Relaxed structures: Pnma Co2Si(001) on Cmc21 K2S3(010)

6 cells of Co2Si(001) on 2 of K2S3(010), with [010] along [001]; the film is strained by +1.1% and +0.4% in the plane and −0.3% along its normal. The learned potential PET-MAD placed the film on the substrate, for up to three pairs of terminations. DFT then relaxed up to 6 Å on each side of the interface, with the rest of the substrate held and the rest of the film rigid, and the same atoms of each slab alone.

The interface (96 Co, 32 K, 48 S and 48 Si atoms), relaxed in r2SCAN+rVV10:
224
Lattice="0 7.3464 0 -14.5444 0 0 0 0 46.08" pbc="T T F"
S -14.531 2.17 6.67
S -7.259 2.17 6.67
S -12.835 1.093 7.201
S -8.979 1.124 7.182
S -5.562 1.093 7.201
S -1.707 1.124 7.182
K -7.278 5.798 7.481
K -0.006 5.798 7.481
K -10.923 3.394 8.099
K -3.651 3.394 8.099
K -10.904 7.344 9.52
K -3.632 7.344 9.52
K -7.271 2.008 9.723
K 0.001 2.008 9.723
S -8.953 4.847 10.161
S -1.681 4.847 10.161
S -12.87 4.85 10.163
S -5.598 4.85 10.163
S -7.278 6.008 10.626
S -0.005 6.008 10.626
S -10.91 2.368 11.576
S -3.638 2.368 11.576
S -12.572 1.186 12.027
S -9.245 1.186 12.027
S -5.3 1.186 12.027
S -1.973 1.186 12.027
K -10.908 5.715 12.575
K -3.636 5.715 12.575
K -7.272 3.683 12.875
K 0 3.683 12.875
K -7.272 0.01 14.342
K 0 0.01 14.342
K -10.908 2.042 14.642
K -3.636 2.042 14.642
S -12.572 4.859 15.191
S -9.245 4.859 15.191
S -5.3 4.859 15.191
S -1.973 4.859 15.191
S -10.908 6.037 15.641
S -3.636 6.037 15.641
S -7.272 2.363 16.512
S 0 2.363 16.512
S -12.881 1.186 16.962
S -8.936 1.186 16.962
S -5.609 1.186 16.962
S -1.663 1.186 16.962
K -7.272 5.715 17.511
K 0 5.715 17.511
K -10.908 3.683 17.811
K -3.636 3.683 17.811
K -10.908 0.01 19.278
K -3.636 0.01 19.278
K -7.272 2.042 19.578
K 0 2.042 19.578
S -12.881 4.859 20.126
S -8.936 4.859 20.126
S -5.609 4.859 20.126
S -1.663 4.859 20.126
S -7.271 6.053 20.542
S -0.002 6.025 20.618
S -10.86 2.377 21.343
S -3.7 2.377 21.344
S -9.225 1.083 21.628
S -5.343 1.112 21.704
S -12.53 1.23 21.857
S -2.031 1.232 21.852
K -7.408 3.662 22.577
K -11.015 5.675 22.59
K -3.65 5.813 22.677
K -0.013 3.642 22.941
K -0.019 0.211 24.032
K -7.393 7.325 24.082
K -10.33 1.775 24.241
K -4.478 2.357 24.247
S -9.136 4.846 24.928
S -5.84 4.964 24.923
S -2.065 3.062 25.643
S -12.049 6.767 25.638
S -12.291 3.123 25.717
S -2.428 6.718 25.66
Co -7.479 4.737 26.497
Co -12.652 1.236 26.663
Co -2.864 1.235 26.683
Co -2.795 4.871 26.715
Co -12.689 4.956 26.659
Co -7.434 1.258 26.93
Si -5.102 1.189 27.044
Si -9.802 4.888 26.996
Si -5.04 4.887 26.972
Si -0.238 4.92 27.14
Si -9.663 1.23 27.161
Si -0.199 1.234 27.173
Co -11.12 3.05 27.575
Co -11.118 6.751 27.595
Co -1.454 6.755 27.644
Co -1.462 3.05 27.725
Co -6.272 3.102 27.826
Co -6.299 6.673 27.791
Co -8.711 3.102 28.144
Co -3.933 3.053 28.136
Co -8.703 6.715 28.137
Co -3.914 6.727 28.147
Co -13.596 3.083 28.202
Co -13.606 6.753 28.223
Si -7.529 4.899 28.89
Si -12.412 1.238 28.955
Si -2.762 1.225 28.97
Si -12.406 4.914 28.955
Si -2.756 4.894 28.989
Si -7.633 1.226 29.101
Co -10.134 4.912 29.238
Co -10.134 1.238 29.307
Co -5.303 1.206 29.285
Co -0.466 1.241 29.337
Co -5.244 4.901 29.297
Co -0.461 4.903 29.325
Co -11.781 3.072 30.139
Co -11.783 6.748 30.139
Co -2.104 6.739 30.149
Co -6.942 3.086 30.161
Co -2.107 3.06 30.159
Co -6.941 6.712 30.159
Si -14.348 3.072 30.445
Si -9.506 3.083 30.426
Si -4.642 3.053 30.425
Si -14.353 6.741 30.449
Si -9.501 6.73 30.422
Si -4.636 6.735 30.435
Co -13.194 1.234 31.219
Co -3.504 1.225 31.227
Co -13.188 4.906 31.218
Co -8.341 4.901 31.205
Co -3.496 4.896 31.235
Co -8.362 1.229 31.253
Co -10.782 1.23 31.683
Co -5.926 1.228 31.671
Co -1.08 1.228 31.691
Co -10.77 4.905 31.659
Co -5.921 4.902 31.672
Co -1.076 4.904 31.687
Si -11.938 3.065 32.451
Si -7.089 3.065 32.451
Si -2.241 3.065 32.451
Si -11.938 6.738 32.451
Si -7.089 6.738 32.451
Si -2.241 6.738 32.451
Co -14.224 3.068 32.728
Co -9.376 3.068 32.728
Co -4.528 3.068 32.728
Co -14.224 6.741 32.728
Co -9.376 6.741 32.728
Co -4.528 6.741 32.728
Co -12.557 1.225 33.635
Co -7.709 1.225 33.635
Co -2.861 1.225 33.635
Co -12.557 4.898 33.635
Co -7.709 4.898 33.635
Co -2.861 4.898 33.635
Si -9.993 1.228 33.913
Si -5.145 1.228 33.913
Si -0.297 1.228 33.913
Si -9.993 4.901 33.913
Si -5.145 4.901 33.913
Si -0.297 4.901 33.913
Co -11.144 3.065 34.674
Co -6.296 3.065 34.674
Co -1.448 3.065 34.674
Co -11.144 6.739 34.674
Co -6.296 6.739 34.674
Co -1.448 6.739 34.674
Co -13.566 3.065 35.112
Co -8.718 3.065 35.112
Co -3.87 3.065 35.112
Co -13.566 6.738 35.112
Co -8.718 6.738 35.112
Co -3.87 6.738 35.112
Si -12.449 1.229 35.928
Si -7.601 1.229 35.928
Si -2.753 1.229 35.928
Si -12.449 4.902 35.928
Si -7.601 4.902 35.928
Si -2.753 4.902 35.928
Co -10.153 1.229 36.203
Co -5.305 1.229 36.203
Co -0.457 1.229 36.203
Co -10.153 4.902 36.203
Co -5.305 4.902 36.203
Co -0.457 4.902 36.203
Co -11.799 3.065 37.039
Co -6.951 3.065 37.039
Co -2.103 3.065 37.039
Co -11.799 6.738 37.039
Co -6.951 6.738 37.039
Co -2.103 6.738 37.039
Si -14.306 3.066 37.296
Si -9.458 3.066 37.296
Si -4.609 3.066 37.296
Si -14.306 6.739 37.296
Si -9.458 6.739 37.296
Si -4.609 6.739 37.296
Co -13.18 1.229 38.207
Co -8.332 1.229 38.207
Co -3.484 1.229 38.207
Co -13.18 4.902 38.207
Co -8.332 4.902 38.207
Co -3.484 4.902 38.207
Co -10.792 1.228 38.568
Co -5.944 1.228 38.568
Co -1.095 1.228 38.568
Co -10.792 4.901 38.568
Co -5.944 4.901 38.568
Co -1.095 4.901 38.568
Si -12.062 3.066 39.319
Si -7.214 3.066 39.319
Si -2.366 3.066 39.319
Si -12.062 6.739 39.319
Si -7.214 6.739 39.319
Si -2.366 6.739 39.319
Co -14.407 3.062 39.469
Co -9.559 3.062 39.469
Co -4.711 3.062 39.469
Co -14.407 6.736 39.469
Co -9.559 6.736 39.469
Co -4.711 6.736 39.469

The strained slab of Pnma Co2Si(001) alone (96 Co and 48 Si atoms), relaxed in r2SCAN+rVV10:
144
Lattice="0 7.3464 0 -14.5444 0 0 0 0 25.6" pbc="T T F"
Co -12.49 1.21 6.456
Co -7.642 1.21 6.456
Co -2.794 1.21 6.456
Co -12.49 4.883 6.456
Co -7.642 4.883 6.456
Co -2.794 4.883 6.456
Si -9.996 1.21 6.619
Si -5.148 1.21 6.619
Si -0.3 1.21 6.619
Si -9.996 4.883 6.619
Si -5.148 4.883 6.619
Si -0.3 4.883 6.619
Co -11.207 3.046 7.406
Co -6.359 3.046 7.406
Co -1.511 3.046 7.406
Co -11.207 6.72 7.406
Co -6.359 6.719 7.406
Co -1.511 6.72 7.406
Co -13.681 3.046 7.712
Co -8.833 3.046 7.712
Co -3.985 3.046 7.712
Co -13.681 6.719 7.712
Co -8.833 6.719 7.712
Co -3.985 6.719 7.712
Si -12.513 1.21 8.64
Si -7.665 1.21 8.64
Si -2.817 1.21 8.64
Si -12.513 4.883 8.64
Si -7.665 4.883 8.64
Si -2.817 4.883 8.64
Co -10.178 1.21 8.914
Co -5.33 1.21 8.914
Co -0.481 1.21 8.914
Co -10.178 4.883 8.914
Co -5.329 4.883 8.914
Co -0.481 4.883 8.914
Co -11.823 3.046 9.776
Co -6.975 3.046 9.776
Co -2.127 3.046 9.776
Co -11.823 6.719 9.776
Co -6.975 6.719 9.776
Co -2.127 6.719 9.776
Si -14.369 3.046 10.035
Si -9.521 3.046 10.035
Si -4.673 3.046 10.035
Si -14.369 6.719 10.035
Si -9.521 6.719 10.035
Si -4.673 6.719 10.035
Co -13.23 1.21 10.858
Co -8.382 1.21 10.858
Co -3.534 1.21 10.858
Co -13.23 4.883 10.858
Co -8.382 4.883 10.858
Co -3.534 4.883 10.858
Co -10.804 1.21 11.292
Co -5.956 1.21 11.292
Co -1.108 1.21 11.292
Co -10.804 4.883 11.292
Co -5.956 4.883 11.292
Co -1.108 4.883 11.292
Si -11.976 3.045 12.07
Si -7.128 3.045 12.07
Si -2.28 3.045 12.07
Si -11.976 6.718 12.07
Si -7.128 6.718 12.07
Si -2.28 6.718 12.07
Co -14.262 3.048 12.347
Co -9.414 3.048 12.347
Co -4.566 3.048 12.347
Co -14.262 6.721 12.347
Co -9.414 6.721 12.347
Co -4.566 6.721 12.347
Co -12.595 1.205 13.255
Co -7.747 1.205 13.255
Co -2.899 1.205 13.255
Co -12.595 4.878 13.255
Co -7.747 4.878 13.255
Co -2.899 4.878 13.255
Si -10.031 1.208 13.532
Si -5.183 1.208 13.532
Si -0.335 1.208 13.532
Si -10.031 4.881 13.532
Si -5.183 4.881 13.532
Si -0.335 4.881 13.532
Co -11.182 3.045 14.294
Co -6.334 3.045 14.294
Co -1.486 3.045 14.294
Co -11.182 6.719 14.294
Co -6.334 6.719 14.294
Co -1.486 6.719 14.294
Co -13.604 3.045 14.732
Co -8.756 3.045 14.732
Co -3.908 3.045 14.732
Co -13.604 6.718 14.732
Co -8.756 6.718 14.732
Co -3.908 6.718 14.732
Si -12.487 1.209 15.547
Si -7.639 1.209 15.547
Si -2.791 1.209 15.547
Si -12.487 4.882 15.547
Si -7.639 4.882 15.547
Si -2.791 4.882 15.547
Co -10.191 1.209 15.822
Co -5.343 1.209 15.822
Co -0.495 1.209 15.822
Co -10.191 4.882 15.822
Co -5.343 4.882 15.822
Co -0.495 4.882 15.822
Co -11.838 3.045 16.659
Co -6.989 3.045 16.659
Co -2.141 3.045 16.659
Co -11.838 6.718 16.659
Co -6.989 6.718 16.659
Co -2.141 6.718 16.659
Si -14.344 3.046 16.915
Si -9.496 3.046 16.915
Si -4.648 3.046 16.915
Si -14.344 6.72 16.915
Si -9.496 6.72 16.915
Si -4.648 6.72 16.915
Co -13.219 1.209 17.827
Co -8.37 1.209 17.827
Co -3.522 1.209 17.827
Co -13.219 4.882 17.827
Co -8.37 4.882 17.827
Co -3.522 4.882 17.827
Co -10.83 1.208 18.188
Co -5.982 1.208 18.188
Co -1.134 1.208 18.188
Co -10.83 4.881 18.188
Co -5.982 4.881 18.188
Co -1.134 4.881 18.188
Si -12.1 3.046 18.938
Si -7.252 3.046 18.938
Si -2.404 3.046 18.938
Si -12.1 6.719 18.938
Si -7.252 6.719 18.938
Si -2.404 6.719 18.938
Co -14.445 3.043 19.089
Co -9.597 3.043 19.089
Co -4.749 3.043 19.089
Co -14.445 6.716 19.089
Co -9.597 6.716 19.089
Co -4.749 6.716 19.089

The interface (96 Co, 32 K, 48 S and 48 Si atoms), relaxed in r2SCAN+rVV10:
224
Lattice="0 7.3464 0 -14.5444 0 0 0 0 46.08" pbc="T T F"
K -7.285 7.215 6.558
K -0.013 7.215 6.558
K -10.917 2.218 6.71
K -3.644 2.218 6.71
S -12.581 4.879 7.157
S -9.239 4.864 7.165
S -5.309 4.879 7.157
S -1.967 4.864 7.165
S -10.907 6.049 7.593
S -3.635 6.049 7.593
S -7.275 2.369 8.51
S -0.003 2.369 8.51
S -12.87 1.192 8.956
S -8.955 1.197 8.952
S -5.597 1.192 8.956
S -1.683 1.197 8.952
K -7.271 5.654 9.553
K 0.001 5.654 9.553
K -10.913 3.748 9.826
K -3.641 3.748 9.826
K -10.908 0.01 11.294
K -3.636 0.01 11.294
K -7.272 2.042 11.594
K 0 2.042 11.594
S -12.881 4.859 12.142
S -8.936 4.859 12.142
S -5.609 4.859 12.142
S -1.663 4.859 12.142
S -7.272 6.037 12.593
S 0 6.037 12.593
S -10.908 2.363 13.463
S -3.636 2.363 13.463
S -12.572 1.186 13.914
S -9.245 1.186 13.914
S -5.3 1.186 13.914
S -1.973 1.186 13.914
K -10.908 5.715 14.463
K -3.636 5.715 14.463
K -7.272 3.683 14.762
K 0 3.683 14.762
K -7.272 0.01 16.23
K 0 0.01 16.23
K -10.908 2.042 16.529
K -3.636 2.042 16.529
S -12.572 4.859 17.078
S -9.245 4.859 17.078
S -5.3 4.859 17.078
S -1.973 4.859 17.078
S -10.908 6.037 17.529
S -3.636 6.037 17.529
S -7.272 2.363 18.399
S 0 2.363 18.399
S -12.881 1.186 18.85
S -8.936 1.186 18.85
S -5.609 1.186 18.85
S -1.663 1.186 18.85
K -7.272 5.715 19.398
K 0 5.715 19.398
K -10.94 3.624 19.734
K -3.61 3.697 19.696
K -10.894 7.136 20.784
K -3.686 0.069 21.101
K -7.405 1.985 21.501
K -14.294 1.979 21.633
S -5.584 4.919 21.907
S -8.937 4.857 21.992
S -12.859 5.007 22.002
S -1.661 4.999 21.972
S -7.264 6.054 22.404
S -14.539 6.178 22.418
S -11.157 1.789 23.133
S -3.608 2.391 23.405
S -5.269 1.206 23.649
K -3.609 5.998 24.299
K -10.747 6.171 24.266
K -7.102 3.636 24.412
K -14.454 3.813 24.371
S -12.569 1.433 24.648
S -2.078 1.627 24.693
S -8.491 0.939 25.374
Co -12.242 1.131 26.705
Co -2.422 1.108 26.712
Co -7.062 1.119 26.904
Si -9.859 1.141 27.048
Co -12.121 4.827 26.988
Co -2.406 4.83 26.997
Co -7.231 4.867 27.048
Si -4.69 1.164 27.108
Si -9.597 4.806 27.118
Si -4.763 4.812 27.133
Si -14.53 1.134 27.158
Si -14.46 4.882 27.188
Co -10.861 2.992 27.869
Co -5.991 2.969 27.888
Co -1.149 3.004 27.902
Co -10.864 6.647 27.886
Co -5.976 6.694 27.919
Co -1.159 6.675 27.923
Co -13.318 2.986 28.204
Co -8.45 2.988 28.213
Co -3.607 2.995 28.217
Co -13.308 6.685 28.231
Co -8.458 6.665 28.227
Co -3.608 6.674 28.206
Si -12.121 1.163 29.038
Si -2.418 1.163 29.027
Si -7.344 1.155 29.14
Si -12.182 4.826 29.167
Si -7.325 4.825 29.198
Si -2.467 4.832 29.174
Co -9.798 1.158 29.366
Co -4.983 1.163 29.397
Co -0.12 1.157 29.423
Co -9.836 4.827 29.386
Co -4.981 4.827 29.398
Co -0.126 4.823 29.423
Co -11.482 2.98 30.259
Co -6.628 2.983 30.273
Co -1.782 2.978 30.27
Co -11.483 6.677 30.261
Co -6.625 6.672 30.278
Co -1.789 6.682 30.271
Si -14.021 2.986 30.539
Si -9.184 2.989 30.53
Si -4.327 2.99 30.532
Si -14.03 6.67 30.541
Si -9.186 6.668 30.529
Si -4.328 6.671 30.526
Co -12.868 1.156 31.335
Co -3.179 1.157 31.325
Co -8.035 1.155 31.353
Co -12.889 4.829 31.356
Co -8.05 4.828 31.357
Co -3.195 4.83 31.356
Co -10.452 1.157 31.769
Co -5.604 1.158 31.786
Co -0.759 1.158 31.79
Co -10.462 4.831 31.782
Co -5.614 4.829 31.785
Co -0.766 4.829 31.79
Si -11.626 2.993 32.563
Si -6.778 2.993 32.563
Si -1.929 2.993 32.563
Si -11.626 6.666 32.563
Si -6.778 6.666 32.563
Si -1.929 6.666 32.563
Co -13.912 2.996 32.84
Co -9.064 2.996 32.84
Co -4.216 2.996 32.84
Co -13.912 6.669 32.84
Co -9.064 6.669 32.84
Co -4.216 6.669 32.84
Co -12.245 1.153 33.748
Co -7.397 1.153 33.748
Co -2.549 1.153 33.748
Co -12.245 4.826 33.748
Co -7.397 4.826 33.748
Co -2.549 4.826 33.748
Si -14.529 1.156 34.025
Si -9.681 1.156 34.025
Si -4.833 1.156 34.025
Si -14.529 4.829 34.025
Si -9.681 4.829 34.025
Si -4.833 4.829 34.025
Co -10.832 2.993 34.786
Co -5.984 2.993 34.786
Co -1.136 2.993 34.786
Co -10.832 6.666 34.786
Co -5.984 6.666 34.786
Co -1.136 6.666 34.786
Co -13.254 2.993 35.225
Co -8.406 2.993 35.225
Co -3.558 2.993 35.225
Co -13.254 6.666 35.225
Co -8.406 6.666 35.225
Co -3.558 6.666 35.225
Si -12.137 1.157 36.04
Si -7.289 1.157 36.04
Si -2.441 1.157 36.04
Si -12.137 4.83 36.04
Si -7.289 4.83 36.04
Si -2.441 4.83 36.04
Co -9.841 1.157 36.315
Co -4.993 1.157 36.315
Co -0.145 1.157 36.315
Co -9.841 4.83 36.315
Co -4.993 4.83 36.315
Co -0.145 4.83 36.315
Co -11.488 2.993 37.152
Co -6.639 2.993 37.152
Co -1.791 2.993 37.152
Co -11.488 6.666 37.152
Co -6.639 6.666 37.152
Co -1.791 6.666 37.152
Si -13.994 2.994 37.408
Si -9.146 2.994 37.408
Si -4.298 2.994 37.408
Si -13.994 6.667 37.408
Si -9.146 6.667 37.408
Si -4.298 6.667 37.408
Co -12.868 1.157 38.319
Co -8.02 1.157 38.319
Co -3.172 1.157 38.319
Co -12.868 4.83 38.319
Co -8.02 4.83 38.319
Co -3.172 4.83 38.319
Co -10.48 1.156 38.68
Co -5.632 1.156 38.68
Co -0.784 1.156 38.68
Co -10.48 4.829 38.68
Co -5.632 4.829 38.68
Co -0.784 4.829 38.68
Si -11.75 2.993 39.431
Si -6.902 2.993 39.431
Si -2.054 2.993 39.431
Si -11.75 6.667 39.431
Si -6.902 6.667 39.431
Si -2.054 6.667 39.431
Co -14.095 2.99 39.582
Co -9.247 2.99 39.582
Co -4.399 2.99 39.582
Co -14.095 6.664 39.582
Co -9.247 6.664 39.582
Co -4.399 6.664 39.582
